Relaxed point defects in In2STe (R3m)

Each is one defect in a periodic cell, named by the atoms that it adds and removes. Nearby atoms may have rearranged, and its site needn't be the most stable one. Unless it was free, the lattice is the bulk crystal's, which may come from another functional.

One In vacancy (In23S12Te12, charge +1), relaxed in r2SCAN+rVV10:
47
Lattice="-8.1909 2.3645 -8.4674 -2.0477 -8.2758 -8.4674 -10.2386 1.1823 8.4674" pbc="T T T"
Te -10.355 -4.037 -12.864
S -6.209 -5.792 -9.58
S -12.314 -2.427 -9.507
S -10.296 -5.963 -9.438
S -8.242 -2.365 -9.439
In -10.318 -1.156 -8.576
In -12.317 -4.769 -8.375
In -8.26 -4.748 -8.402
In -4.206 -4.665 -8.427
In -14.381 -1.239 -8.45
In -16.406 -4.715 -8.286
In -6.207 -1.191 -8.292
Te -9.247 1.97 -5.856
In -10.163 -1.241 -5.759
In -4.104 -4.739 -5.658
In -18.422 -1.366 -5.664
In -14.319 -1.224 -5.668
In -12.238 -4.721 -5.597
In -8.219 -4.74 -5.6
In -16.465 -4.772 -5.487
In -6.096 -1.087 -5.498
Te -14.028 1.187 -4.263
Te -6.121 -5.957 -4.157
Te -10.232 -5.985 -4.102
Te -14.279 -5.885 -4.106
Te -4.029 -2.439 -4.104
Te -16.333 -2.331 -4.089
Te -12.191 -2.272 -4.148
Te -8.217 -2.311 -4.116
Te -6.105 1.161 -3.927
S -2.172 -1.196 -1.19
S -6.282 -1.28 -1.099
S -8.229 -4.788 -1.026
S -12.365 -4.721 -0.951
S -10.301 -1.19 -0.97
S -14.4 -1.115 -0.977
S -12.336 2.362 -0.942
S -16.499 2.393 -0.838
In -4.272 0.055 -0.252
In -0.196 -0.002 -0.144
In -10.242 -3.566 0.028
In -8.234 -0.055 0.088
In -12.337 0.003 0.109
In -4.031 0.183 2.503
In -8.109 -0.102 2.884
In -12.247 0.009 2.889
Te -10.226 -1.339 4.312

One In vacancy (In23S12Te12, charge +3), relaxed in r2SCAN+rVV10:
47
Lattice="-8.1909 2.3645 -8.4674 -2.0477 -8.2758 -8.4674 -10.2386 1.1823 8.4674" pbc="T T T"
Te -10.308 -3.716 -12.801
S -6.219 -5.925 -9.506
S -12.29 -2.399 -9.488
S -8.242 -2.443 -9.496
S -10.277 -5.942 -9.428
In -16.326 -4.718 -8.48
In -4.186 -4.728 -8.458
In -6.173 -1.286 -8.475
In -10.254 -1.23 -8.506
In -12.307 -4.757 -8.369
In -8.251 -4.784 -8.356
In -14.324 -1.189 -8.43
In -16.403 -4.662 -5.706
In -4.237 -4.691 -5.676
In -10.264 -1.497 -5.725
In -6.182 -1.329 -5.695
In -18.383 -1.216 -5.713
Te -8.583 2.129 -5.689
In -12.369 -4.715 -5.563
In -14.369 -1.188 -5.631
In -8.267 -4.785 -5.531
Te -6.328 1.187 -4.333
Te -10.339 -5.955 -4.058
Te -14.466 -5.93 -4.11
Te -16.411 -2.377 -4.111
Te -4.106 -2.368 -4.111
Te -12.297 -2.284 -4.055
Te -8.223 -2.331 -4.063
Te -14.297 1.155 -4.063
Te -6.119 -5.947 -4.024
S -8.163 -4.727 -1.061
S -14.349 -1.211 -1.055
S -12.309 -4.718 -0.957
S -10.235 -1.162 -1.034
S -6.162 -1.181 -1.013
S -2.054 -1.191 -0.961
S -16.38 2.316 -0.97
S -12.265 2.337 -1.026
In -10.18 -3.516 -0.017
In -12.299 -0.022 0.029
In -4.136 0.007 -0.029
In -8.215 -0.018 0.099
In -12.308 -0.002 2.813
In -4.397 0.169 2.753
In -8.249 -0.053 2.905
Te -10.335 -1.283 4.359
In -10.2 1.191 8.274

One In vacancy (In23S12Te12, charge -1), loosely relaxed in r2SCAN+rVV10:
47
Lattice="-8.1909 2.3645 -8.4674 -2.0477 -8.2758 -8.4674 -10.2386 1.1823 8.4674" pbc="T T T"
In -10.448 -5.798 -16.268
Te -10.047 -4.051 -13.766
S -6.2 -5.845 -9.64
S -12.353 -2.407 -9.557
S -10.301 -5.854 -9.478
S -8.164 -2.356 -9.472
In -8.195 -4.726 -8.45
In -14.384 -1.224 -8.472
In -10.292 -1.229 -8.506
In -12.344 -4.7 -8.384
In -16.451 -4.674 -8.226
In -6.202 -1.18 -8.23
In -4.052 -4.757 -5.794
In -10.208 -1.394 -5.753
In -8.069 -4.835 -5.654
In -14.329 -1.224 -5.679
In -12.284 -4.71 -5.591
In -16.493 -4.745 -5.444
In -6.075 -1.185 -5.437
Te -9.7 1.278 -5.249
Te -14.217 1.194 -4.261
Te -5.973 -6.046 -4.214
Te -10.191 -5.943 -4.179
Te -14.314 -5.906 -4.091
Te -8.189 -2.486 -4.137
Te -3.953 -2.523 -4.112
Te -16.395 -2.274 -4.138
Te -12.267 -2.311 -4.117
Te -6.177 1.135 -3.996
S -6.256 -1.25 -1.097
S -10.308 -1.044 -1.147
S -8.22 -4.794 -1.047
S -14.403 -1.023 -1.038
S -12.357 -4.758 -0.903
S -2.006 -1.128 -0.889
S -12.384 2.42 -0.932
S -16.642 2.493 -0.522
In -14.434 -3.436 -0.079
In -10.254 -3.449 -0.121
In -4.21 0.041 -0.143
In -12.332 0.048 0.048
In -8.247 0.023 -0.024
In -10.083 -3.407 2.637
In -4.026 -0.038 2.612
In -12.275 0.03 2.843
In -8.165 -0.022 2.774
Te -10.214 -1.193 4.313

One In vacancy (In23S12Te12, charge -3), loosely relaxed in r2SCAN+rVV10:
47
Lattice="-8.1909 2.3645 -8.4674 -2.0477 -8.2758 -8.4674 -10.2386 1.1823 8.4674" pbc="T T T"
In -10.066 -5.847 -15.176
Te -10.245 -3.683 -12.817
S -6.139 -5.91 -9.483
S -12.358 -2.448 -9.481
S -8.178 -2.374 -9.471
S -10.229 -5.908 -9.408
In -10.3 -1.166 -8.495
In -16.419 -4.821 -8.424
In -12.28 -4.744 -8.35
In -8.145 -4.715 -8.419
In -14.379 -1.218 -8.437
In -4.08 -4.724 -5.682
In -14.327 -1.17 -5.656
In -10.241 -1.172 -5.721
In -6.149 -1.14 -5.674
In -16.4 -4.767 -5.634
In -12.293 -4.705 -5.56
In -8.188 -4.73 -5.636
Te -10.01 1.308 -4.542
Te -6.251 1.243 -4.28
Te -6.134 -5.932 -4.18
Te -16.377 -2.359 -4.18
Te -8.201 -2.354 -4.177
Te -14.336 -5.904 -4.08
Te -10.221 -5.896 -4.094
Te -4.128 -2.373 -4.143
Te -12.264 -2.3 -4.138
Te -14.268 1.18 -4.144
S -12.277 -4.56 -1.072
S -16.204 2.272 -1.106
S -8.227 -4.76 -0.962
S -2.21 -1.28 -1.047
S -14.304 -1.161 -0.988
S -6.256 -1.212 -1.009
S -10.226 -1.107 -0.977
S -12.216 2.342 -0.96
In -14.261 -3.552 0.005
In -10.324 -3.531 0.03
In -4.114 -0.073 -0.033
In -16.349 0.073 0.008
In -12.286 -0.002 0.091
In -8.206 0.007 0.118
In -4.08 -0.006 2.739
In -10.271 -3.527 2.817
In -12.292 0.004 2.891
In -8.189 -0.006 2.91
Te -10.243 -1.19 4.389

One In vacancy (In23S12Te12, charge -2, atomic moments summing to 0.7 μB), relaxed in r2SCAN+rVV10:
47
Lattice="-8.1909 2.3645 -8.4674 -2.0477 -8.2758 -8.4674 -10.2386 1.1823 8.4674" pbc="T T T"
In -10.446 -5.796 -16.339
Te -10.073 -4.005 -13.546
S -6.169 -5.863 -9.612
S -12.384 -2.454 -9.559
S -10.276 -5.856 -9.47
S -8.161 -2.364 -9.474
In -8.164 -4.725 -8.459
In -10.327 -1.257 -8.519
In -14.396 -1.244 -8.469
In -12.331 -4.724 -8.374
In -16.459 -4.718 -8.266
In -6.175 -1.15 -8.288
In -4.024 -4.764 -5.781
In -10.227 -1.332 -5.752
In -8.087 -4.814 -5.669
In -14.324 -1.217 -5.679
In -12.285 -4.717 -5.582
In -16.514 -4.745 -5.475
In -6.1 -1.164 -5.49
Te -9.739 1.288 -5.087
Te -14.22 1.196 -4.255
Te -6.004 -6.031 -4.239
Te -10.188 -5.934 -4.171
Te -8.199 -2.466 -4.157
Te -14.328 -5.903 -4.094
Te -4.004 -2.507 -4.125
Te -16.388 -2.28 -4.146
Te -12.27 -2.316 -4.124
Te -6.169 1.125 -3.982
S -6.28 -1.263 -1.084
S -10.287 -1.009 -1.123
S -8.235 -4.793 -1.025
S -12.3 -4.597 -0.992
S -2.126 -1.255 -1.001
S -14.372 -1.029 -1.037
S -12.351 2.404 -0.929
S -16.519 2.427 -0.699
In -4.194 -0.014 -0.151
In -14.38 -3.432 -0.072
In -10.25 -3.406 -0.083
In -8.234 0.035 -0.004
In -12.32 0.045 0.07
In -4.009 -0.053 2.613
In -10.143 -3.414 2.69
In -8.163 -0.017 2.791
In -12.283 0.017 2.868
Te -10.207 -1.167 4.343

One Te vacancy (In24S12Te11, charge -2), relaxed in r2SCAN+rVV10:
47
Lattice="-8.1909 2.3645 -8.4674 -2.0477 -8.2758 -8.4674 -10.2386 1.1823 8.4674" pbc="T T T"
In -10.244 -5.887 -16.875
In -10.29 -5.906 -14.088
Te -10.17 -3.485 -12.678
S -10.254 -5.834 -9.62
S -8.173 -2.298 -9.589
S -12.283 -2.229 -9.613
S -6.109 -5.931 -9.54
In -12.334 -4.653 -8.497
In -4.108 -4.742 -8.469
In -10.221 -1.147 -8.54
In -16.362 -4.733 -8.442
In -8.198 -4.694 -8.397
In -10.221 -1.304 -5.763
In -12.117 -5.197 -5.723
In -16.421 -4.755 -5.66
In -4.109 -4.747 -5.684
In -6.208 -1.296 -5.701
In -14.29 -1.192 -5.656
In -8.384 -5.26 -5.585
In -12.29 2.302 -5.648
Te -8.248 -2.663 -4.325
Te -12.22 -2.625 -4.345
Te -14.444 1.255 -4.259
Te -14.387 -5.905 -4.154
Te -16.367 -2.372 -4.189
Te -4.111 -2.382 -4.194
Te -10.252 1.029 -4.2
Te -6.199 1.093 -4.207
Te -6.021 -6.001 -4.12
S -12.373 2.314 -1.093
S -12.237 -4.711 -0.997
S -8.184 -4.717 -1.004
S -14.331 -1.194 -1.041
S -10.22 -1.143 -1.008
S -6.18 -1.133 -0.996
S -2.035 -1.123 -1.045
S -16.395 2.415 -1.017
In -6.104 -3.5 0.015
In -16.398 0.007 -0.024
In -12.289 0.009 0.029
In -4.106 0.022 0.025
In -10.201 -3.484 0.05
In -8.208 0.17 0.111
In -10.156 -3.387 2.832
In -12.292 0.009 2.828
In -8.216 0.818 2.857
Te -10.115 -0.984 4.26

One Te vacancy (In24S12Te11, charge -1, atomic moments summing to 0.6 μB), relaxed in r2SCAN+rVV10:
47
Lattice="-8.1909 2.3645 -8.4674 -2.0477 -8.2758 -8.4674 -10.2386 1.1823 8.4674" pbc="T T T"
In -10.245 -5.903 -16.884
In -10.247 -5.9 -14.095
Te -10.202 -3.483 -12.677
S -10.249 -5.874 -9.666
S -12.295 -2.308 -9.554
S -8.184 -2.329 -9.555
S -6.127 -5.929 -9.529
In -12.272 -4.715 -8.5
In -8.228 -4.735 -8.468
In -4.11 -4.733 -8.463
In -10.234 -1.161 -8.514
In -6.151 -1.185 -8.474
In -16.368 -4.73 -8.428
In -14.326 -1.166 -8.444
In -12.028 -5.078 -5.703
In -8.469 -5.148 -5.658
In -4.142 -4.735 -5.674
In -6.199 -1.293 -5.681
In -14.325 -1.201 -5.651
In -10.221 -1.23 -5.734
In -12.262 2.31 -5.673
In -16.384 -4.74 -5.646
Te -12.216 -2.554 -4.3
Te -8.267 -2.626 -4.302
Te -14.444 1.288 -4.291
Te -6.147 -5.969 -4.181
Te -14.292 -5.891 -4.192
Te -16.385 -2.366 -4.157
Te -4.105 -2.38 -4.166
Te -10.233 1.1 -4.175
Te -6.159 1.102 -4.196
S -2.031 -1.152 -1.06
S -12.254 -4.719 -0.993
S -8.202 -4.729 -1.01
S -14.33 -1.184 -1.044
S -10.233 -1.158 -1.021
S -6.174 -1.163 -1
S -12.325 2.34 -1.047
S -16.384 2.395 -1.01
In -12.288 0.001 0.036
In -4.094 0.001 0.007
In -10.217 -3.5 0.052
In -8.211 0.116 0.059
In -10.172 -3.4 2.836
In -12.3 -0.002 2.83
In -8.194 0.702 2.825
Te -10.102 -0.977 4.261

One S vacancy (In24S11Te12, charge +2), relaxed in r2SCAN+rVV10:
47
Lattice="-8.1909 2.3645 -8.4674 -2.0477 -8.2758 -8.4674 -10.2386 1.1823 8.4674" pbc="T T T"
In -10.244 -5.906 -14.205
Te -10.239 -3.58 -12.653
S -6.055 -5.885 -9.558
S -12.324 -2.373 -9.553
S -8.131 -2.309 -9.569
In -16.47 -4.727 -8.487
In -10.236 -1.194 -8.472
In -12.763 -4.504 -8.259
In -7.708 -4.452 -8.309
In -16.402 -4.71 -5.692
In -4.051 -4.722 -5.711
In -18.431 -1.233 -5.683
In -14.353 -1.173 -5.689
In -10.238 -1.184 -5.692
In -6.117 -1.145 -5.716
In -8.159 -4.7 -5.565
In -12.344 -4.706 -5.5
Te -10.226 -5.888 -4.176
Te -6.088 -5.915 -4.199
Te -16.364 -2.364 -4.182
Te -4.104 -2.369 -4.214
Te -12.284 -2.302 -4.158
Te -8.166 -2.304 -4.194
Te -14.302 1.188 -4.186
Te -10.226 1.192 -4.226
Te -6.164 1.204 -4.207
Te -14.4 -5.944 -4.147
S -12.272 -4.774 -1.145
S -8.201 -4.747 -1.096
S -10.256 -1.272 -1.072
S -14.293 -1.166 -1.089
S -6.156 -1.215 -1.093
S -2.083 -1.216 -1.094
S -16.405 2.388 -1.141
S -12.352 2.371 -1.094
In -10.271 -3.66 -0.006
In -6.169 -3.566 -0.022
In -14.216 -3.535 -0.034
In -12.28 -0.004 0.006
In -4.087 -0.003 -0.012
In -0.037 -0.029 -0.048
In -16.31 0.077 -0.04
In -8.217 -0.5 0.177
In -12.291 0 2.785
In -4.092 0.013 2.765
In -8.213 -0.002 2.924
Te -10.276 -1.228 4.283

One S vacancy (In24S11Te12, charge -2), loosely relaxed in r2SCAN+rVV10:
47
Lattice="-8.1909 2.3645 -8.4674 -2.0477 -8.2758 -8.4674 -10.2386 1.1823 8.4674" pbc="T T T"
In -10.245 -5.894 -14.08
Te -10.19 -3.534 -12.565
S -5.91 -6.008 -9.532
S -12.278 -2.476 -9.465
S -8.184 -2.475 -9.452
In -12.274 -5.108 -8.696
In -8.277 -5.14 -8.722
In -4.059 -4.771 -8.354
In -16.486 -4.719 -8.384
In -10.231 -1.299 -8.441
In -6.208 -1.254 -8.393
In -8.228 2.337 -8.406
In -12.267 -4.72 -5.839
In -8.087 -4.748 -5.841
In -14.326 -1.154 -5.741
In -16.364 -4.705 -5.602
In -4.113 -4.737 -5.559
In -10.196 -1.213 -5.643
In -6.137 -1.183 -5.596
Te -14.403 1.256 -4.344
Te -14.27 -5.894 -4.184
Te -10.199 -5.808 -4.216
Te -12.312 -2.365 -4.226
Te -8.163 -2.422 -4.152
Te -16.349 -2.312 -4.164
Te -6.143 -5.95 -4.091
Te -4.07 -2.353 -4.092
Te -10.228 1.153 -4.121
Te -6.133 1.202 -4.113
S -12.257 -4.742 -0.967
S -8.212 -4.725 -1.001
S -2.017 -1.275 -1.017
S -14.397 -1.247 -0.989
S -10.254 -1.102 -0.981
S -6.18 -1.09 -0.988
S -16.452 2.328 -0.969
S -12.548 2.299 -1.041
In -8.295 0.817 -0.265
In -6.128 -3.506 -0.053
In -10.228 -3.467 0.017
In -4.068 -0.057 -0.009
In -12.352 -0.037 0.015
In -8.17 0.226 2.53
In -10.227 -3.517 2.808
In -12.313 0.011 2.799
In -4.034 0.018 2.785
Te -10.127 -1.079 4.157

One S vacancy (In24S11Te12, charge -4), relaxed in r2SCAN+rVV10:
47
Lattice="-8.1909 2.3645 -8.4674 -2.0477 -8.2758 -8.4674 -10.2386 1.1823 8.4674" pbc="T T T"
In -10.288 -5.863 -16.736
In -10.249 -5.902 -13.942
Te -10.202 -3.485 -12.522
In -11.879 -5 -9.619
S -6.059 -5.972 -9.448
S -8.183 -2.154 -9.4
S -12.253 -2.124 -9.385
In -8.617 -4.889 -9.004
In -16.438 -4.714 -8.36
In -10.23 -1.013 -8.408
In -4.195 -4.769 -8.28
In -6.204 -1.112 -8.29
In -11.987 -4.914 -6.456
In -8.108 -4.812 -6.012
In -16.363 -4.739 -5.588
In -14.312 -1.178 -5.641
In -18.381 -1.133 -5.572
In -10.172 -1.119 -5.637
In -4.157 -4.72 -5.49
In -6.143 -1.175 -5.501
In -12.312 2.347 -5.511
Te -14.073 -5.839 -4.487
Te -12.212 -2.621 -4.524
Te -10.171 -6.007 -4.413
Te -8.2 -2.487 -4.192
Te -16.343 -2.376 -4.091
Te -6.194 -5.916 -4.031
Te -4.041 -2.314 -4.048
Te -14.331 1.098 -4.042
Te -10.233 1.157 -3.98
Te -6.11 1.209 -4.004
S -10.46 -1.332 -1.055
S -6.082 -1.127 -1.011
S -2.035 -1.014 -0.965
S -8.205 -4.704 -0.947
S -14.489 -1.255 -0.901
S -12.545 2.227 -0.937
S -16.479 2.436 -0.896
S -12.327 -4.727 -0.844
In -8.361 0.421 -0.417
In -10.245 -3.529 0.119
In -6.136 -3.426 0.058
In -12.399 -0.094 0.053
In -4.135 0.029 0.132
In -8.087 -0.159 2.501
In -12.244 -0.07 2.813
Te -10.149 -1.124 4.328

One S vacancy (In24S11Te12, charge -1, atomic moments summing to 0.5 μB), relaxed in r2SCAN+rVV10:
47
Lattice="-8.1909 2.3645 -8.4674 -2.0477 -8.2758 -8.4674 -10.2386 1.1823 8.4674" pbc="T T T"
In -10.26 -5.898 -14.137
Te -10.221 -3.55 -12.604
S -6.014 -5.957 -9.5
S -8.19 -2.473 -9.459
S -12.285 -2.46 -9.449
In -12.207 -4.988 -8.57
In -8.302 -5.024 -8.606
In -10.229 -1.251 -8.468
In -8.209 2.353 -8.46
In -16.44 -4.711 -8.428
In -4.056 -4.741 -8.411
In -6.167 -1.239 -8.437
In -12.25 -4.759 -5.718
In -8.215 -4.803 -5.74
In -14.352 -1.161 -5.725
In -10.22 -1.178 -5.68
In -16.387 -4.712 -5.646
In -4.105 -4.727 -5.622
In -6.137 -1.193 -5.643
Te -14.364 1.22 -4.274
Te -14.321 -5.908 -4.19
Te -6.15 -5.948 -4.174
Te -12.302 -2.357 -4.238
Te -8.191 -2.417 -4.213
Te -16.37 -2.339 -4.175
Te -6.158 1.191 -4.166
Te -10.238 -5.878 -4.09
Te -4.093 -2.366 -4.119
Te -10.223 1.168 -4.141
S -2.022 -1.241 -1.064
S -12.256 -4.719 -1.012
S -8.199 -4.711 -1.031
S -14.348 -1.213 -1.03
S -10.203 -1.082 -0.972
S -6.183 -1.084 -1.01
S -16.416 2.334 -1.008
S -12.41 2.342 -1.017
In -8.214 0.608 -0.161
In -10.216 -3.473 0.01
In -6.146 -3.494 -0.035
In -12.311 -0.011 0.019
In -4.066 -0.04 -0.022
In -8.173 0.151 2.657
In -10.243 -3.537 2.8
In -12.312 -0.011 2.805
In -4.051 -0.021 2.766
Te -10.167 -1.132 4.208

One S vacancy (In24S11Te12, charge -3, atomic moments summing to 0.6 μB), relaxed in r2SCAN+rVV10:
47
Lattice="-8.1909 2.3645 -8.4674 -2.0477 -8.2758 -8.4674 -10.2386 1.1823 8.4674" pbc="T T T"
In -10.287 -5.872 -16.798
In -10.243 -5.906 -14.002
Te -10.205 -3.519 -12.523
In -11.965 -5.051 -9.554
S -6.05 -5.961 -9.465
S -8.204 -2.283 -9.44
S -12.279 -2.185 -9.442
In -8.56 -4.991 -8.833
In -10.237 -1.084 -8.451
In -16.459 -4.729 -8.385
In -6.219 -1.172 -8.358
In -4.167 -4.765 -8.306
In -12.033 -4.865 -6.361
In -8.084 -4.794 -5.891
In -14.332 -1.178 -5.685
In -10.177 -1.158 -5.675
In -16.338 -4.727 -5.614
In -18.393 -1.184 -5.592
In -6.149 -1.176 -5.566
In -12.261 2.378 -5.567
In -4.141 -4.726 -5.507
Te -12.247 -2.552 -4.478
Te -14.097 -5.836 -4.419
Te -10.191 -5.869 -4.255
Te -8.186 -2.441 -4.177
Te -16.335 -2.367 -4.107
Te -4.077 -2.322 -4.062
Te -14.337 1.151 -4.149
Te -6.097 1.206 -4.072
Te -6.151 -5.937 -4.008
Te -10.225 1.136 -4.048
S -8.224 -4.715 -0.979
S -6.131 -1.101 -0.972
S -2.038 -1.071 -1.004
S -12.581 2.218 -0.996
S -12.314 -4.712 -0.899
S -14.449 -1.263 -0.941
S -10.326 -1.214 -0.945
S -16.488 2.397 -0.934
In -8.253 0.402 -0.179
In -6.15 -3.471 0.02
In -10.25 -3.531 0.093
In -12.399 -0.063 0.062
In -4.101 0.031 0.09
In -8.124 0.063 2.693
In -12.296 -0.033 2.824
Te -10.167 -1.141 4.272

One interstitial In atom (In25S12Te12, charge +1), relaxed in r2SCAN+rVV10:
49
Lattice="-8.1909 2.3645 -8.4674 -2.0477 -8.2758 -8.4674 -10.2386 1.1823 8.4674" pbc="T T T"
In -10.24 -5.925 -14.147
Te -10.299 -3.553 -12.648
S -10.281 -5.968 -9.565
S -6.139 -5.942 -9.588
S -8.232 -2.361 -9.563
S -12.357 -2.388 -9.37
In -8.219 -4.766 -8.576
In -10.244 -1.114 -8.561
In -16.387 -4.804 -8.391
In -12.268 -4.797 -8.412
In -14.3 -1.255 -8.001
In -8.26 -4.783 -5.815
In -4.053 -4.756 -5.817
In -6.151 -1.132 -5.823
In -10.441 -1.018 -5.813
In -12.256 2.24 -5.754
In -16.399 -4.772 -5.607
In -12.257 -4.698 -5.63
In -14.376 -1.218 -5.259
Te -8.318 -2.311 -4.49
Te -3.983 -2.299 -4.461
Te -6.141 -5.95 -4.382
Te -14.297 -5.912 -4.167
Te -10.2 -5.898 -4.155
Te -6.176 1.109 -4.16
Te -12.172 -2.374 -4.073
Te -10.228 1.199 -4.142
Te -14.295 1.276 -4.093
Te -16.517 -2.443 -4.044
In -6.197 -3.45 -2.696
S -2.016 -1.142 -1.171
S -12.234 -4.75 -1.086
S -14.295 -1.176 -1.11
S -10.175 -1.23 -1.089
S -16.364 2.393 -1.098
S -12.281 2.392 -1.049
S -8.128 -4.731 -0.81
S -6.132 -1.293 -0.817
In -14.309 -3.568 -0.112
In -16.38 0.011 -0.115
In -12.225 -0.007 -0.108
In -4.022 0.005 -0.045
In -18.415 3.539 -0.016
In -10.261 -3.542 0.068
In -8.224 0.001 0.064
In -12.084 0.109 2.656
In -8.189 -0.002 2.848
In -10.271 -3.53 2.853
Te -10.24 -1.167 4.337

One interstitial In atom (In25S12Te12, charge +3), relaxed in r2SCAN+rVV10:
49
Lattice="-8.1909 2.3645 -8.4674 -2.0477 -8.2758 -8.4674 -10.2386 1.1823 8.4674" pbc="T T T"
In -10.225 -5.929 -14.162
Te -10.28 -3.552 -12.68
S -6.144 -5.989 -9.62
S -10.3 -5.949 -9.603
S -8.248 -2.351 -9.586
S -12.477 -2.244 -9.331
In -8.213 -4.769 -8.638
In -16.361 -4.781 -8.456
In -12.309 -4.78 -8.467
In -20.434 -4.725 -8.482
In -10.213 -1.122 -8.499
In -14.33 -1.189 -7.79
In -8.248 -4.823 -5.882
In -4.023 -4.776 -5.863
In -6.082 -1.1 -5.892
In -12.288 -4.669 -5.674
In -18.427 -1.194 -5.657
In -10.406 -1.095 -5.687
In -12.315 2.202 -5.698
In -16.398 -4.716 -5.65
In -14.357 -1.184 -5.045
Te -8.139 -2.39 -4.463
Te -6.126 -5.88 -4.358
Te -4.076 -2.381 -4.37
Te -14.319 -5.898 -4.192
Te -10.216 -5.882 -4.236
Te -6.15 1.103 -4.198
Te -10.223 1.202 -4.148
Te -16.541 -2.454 -4
Te -12.143 -2.432 -3.988
Te -14.339 1.356 -3.996
In -6.151 -3.498 -2.58
S -14.329 -1.206 -1.171
S -12.217 -4.757 -1.112
S -10.232 -1.199 -1.087
S -2.021 -1.167 -1.095
S -16.36 2.42 -1.135
S -12.288 2.362 -1.081
S -7.975 -4.614 -0.863
S -6.146 -1.399 -0.847
In -14.317 -3.59 -0.161
In -16.38 0.02 -0.182
In -12.317 -0.034 -0.097
In -10.257 -3.517 0.015
In -8.259 0.004 0.01
In -4.029 -0.006 -0.028
In -12.121 0.106 2.694
In -8.179 -0.009 2.807
Te -10.242 -1.183 4.285

One interstitial In atom (In25S12Te12, charge -1), relaxed in r2SCAN+rVV10:
49
Lattice="-8.1909 2.3645 -8.4674 -2.0477 -8.2758 -8.4674 -10.2386 1.1823 8.4674" pbc="T T T"
In -10.304 -5.929 -14.104
Te -10.433 -3.5 -12.735
In -8.444 -4.772 -10.639
S -10.513 -6.082 -9.394
S -5.857 -5.888 -9.35
S -12.182 -2.371 -9.396
S -8.016 -2.244 -9.242
In -20.411 -4.74 -8.413
In -14.191 -1.129 -8.366
In -16.337 -4.652 -8.349
In -12.292 -4.731 -8.307
In -10.158 -1.161 -8.299
In -6.872 -4.107 -7.639
In -4.435 -4.512 -5.752
In -6.129 -1.341 -5.652
In -8.445 -4.949 -5.561
In -16.42 -4.721 -5.577
In -18.488 -1.192 -5.594
In -14.281 -1.121 -5.595
In -12.326 -4.693 -5.534
In -10.23 -1.197 -5.531
In -12.274 2.447 -5.533
Te -6.199 1.124 -4.167
Te -14.389 -5.899 -4.075
Te -8.183 -2.442 -4.116
Te -16.366 -2.318 -4.135
Te -14.318 1.217 -4.073
Te -10.251 1.178 -4.077
Te -6.183 -5.88 -3.999
Te -12.302 -2.335 -4.033
Te -4.064 -2.33 -4.036
Te -10.423 -5.982 -3.928
S -12 -4.845 -1.121
S -14.221 -1.108 -0.989
S -16.288 2.521 -1.038
S -8.042 -4.668 -0.934
S -10.205 -1.239 -0.932
S -2.013 -1.191 -0.939
S -6.079 -1.112 -0.884
S -12.297 2.399 -0.908
In -13.909 -3.525 0.026
In -10.131 -3.581 0.103
In -12.212 0.02 0.11
In -16.17 0.22 0.069
In -8.197 -0.035 0.17
In -3.992 0.062 0.16
In -12.275 0.009 2.896
In -8.231 -0.014 2.944
Te -10.272 -1.234 4.419

One interstitial In atom (In25S12Te12, charge -3), loosely relaxed in r2SCAN+rVV10:
49
Lattice="-8.1909 2.3645 -8.4674 -2.0477 -8.2758 -8.4674 -10.2386 1.1823 8.4674" pbc="T T T"
In -10.11 -5.807 -13.914
Te -10.25 -3.488 -12.294
S -6.419 -6.072 -9.575
S -8.014 -2.43 -9.479
S -10.362 -5.805 -9.447
S -12.471 -2.656 -9.194
In -10.104 -1.206 -8.601
In -8.258 -4.795 -8.419
In -16.382 -4.677 -8.385
In -14.317 -1.174 -8.378
In -12.353 -4.945 -8.194
In -4.081 -5.961 -6.129
In -10.248 -1.205 -5.799
In -6.29 -1.066 -5.765
In -16.444 -4.751 -5.587
In -8.237 -4.767 -5.632
In -14.486 -1.013 -5.636
In -12.363 -4.725 -5.441
Te -4.117 -2.784 -5.241
Te -10.289 1.164 -4.276
Te -16.438 -2.361 -4.154
Te -8.208 -2.338 -4.199
Te -12.362 -2.199 -4.22
Te -14.669 1.343 -4.216
Te -6.193 -5.898 -4.109
Te -14.452 -5.98 -4.031
Te -10.261 -5.8 -4.003
Te -6.092 1.057 -3.979
In -3.247 -2.969 -2.54
S -5.363 -1.7 -1.464
S -10.279 -1.148 -1.055
S -14.346 -0.775 -1.148
S -12.163 -4.549 -1.033
S -12.319 2.447 -1.015
S -16.395 2.583 -0.998
S -8.249 -4.641 -0.851
S -1.795 -0.896 -0.667
In -7.855 -0.114 -0.271
In -14.515 -3.316 -0.166
In -12.237 0.084 -0.058
In -16.375 0.218 -0.047
In -4.107 -0.02 0.069
In -10.286 -3.372 0.16
In -12.141 -6.696 0.251
In -8.574 0.25 2.59
In -12.096 0.091 2.711
In -4.316 -0.015 2.859
In -10.405 -3.446 2.982
Te -10.333 -1.11 4.539

One interstitial In atom (In25S12Te12, charge +2, atomic moments summing to 0.6 μB), relaxed in r2SCAN+rVV10:
49
Lattice="-8.1909 2.3645 -8.4674 -2.0477 -8.2758 -8.4674 -10.2386 1.1823 8.4674" pbc="T T T"
In -10.231 -5.925 -14.157
Te -10.292 -3.549 -12.669
S -10.291 -5.955 -9.582
S -6.145 -5.971 -9.601
S -8.244 -2.353 -9.579
S -12.431 -2.303 -9.339
In -8.216 -4.762 -8.606
In -20.444 -4.728 -8.483
In -10.227 -1.113 -8.524
In -16.371 -4.787 -8.427
In -12.295 -4.783 -8.448
In -14.316 -1.211 -7.861
In -6.124 -1.117 -5.859
In -8.252 -4.793 -5.849
In -4.037 -4.763 -5.847
In -12.277 -4.685 -5.661
In -10.411 -1.066 -5.746
In -12.284 2.218 -5.725
In -16.397 -4.743 -5.634
In -14.366 -1.199 -5.119
Te -8.22 -2.352 -4.459
Te -6.134 -5.917 -4.383
Te -4.036 -2.341 -4.422
Te -14.31 -5.909 -4.189
Te -10.208 -5.889 -4.208
Te -6.162 1.108 -4.184
Te -10.221 1.199 -4.151
Te -16.537 -2.455 -4.018
Te -12.149 -2.409 -4.03
Te -14.315 1.325 -4.039
In -6.17 -3.503 -2.618
S -12.222 -4.752 -1.1
S -14.317 -1.19 -1.142
S -10.204 -1.214 -1.091
S -2.018 -1.153 -1.128
S -16.359 2.411 -1.117
S -12.286 2.378 -1.069
S -8.039 -4.663 -0.831
S -6.138 -1.361 -0.84
In -16.383 0.016 -0.151
In -14.315 -3.58 -0.142
In -12.273 -0.022 -0.101
In -10.257 -3.528 0.038
In -8.24 -0.002 0.029
In -4.032 -0.007 -0.034
In -12.116 0.096 2.677
In -10.252 -3.544 2.829
In -8.18 -0.007 2.819
Te -10.237 -1.174 4.302
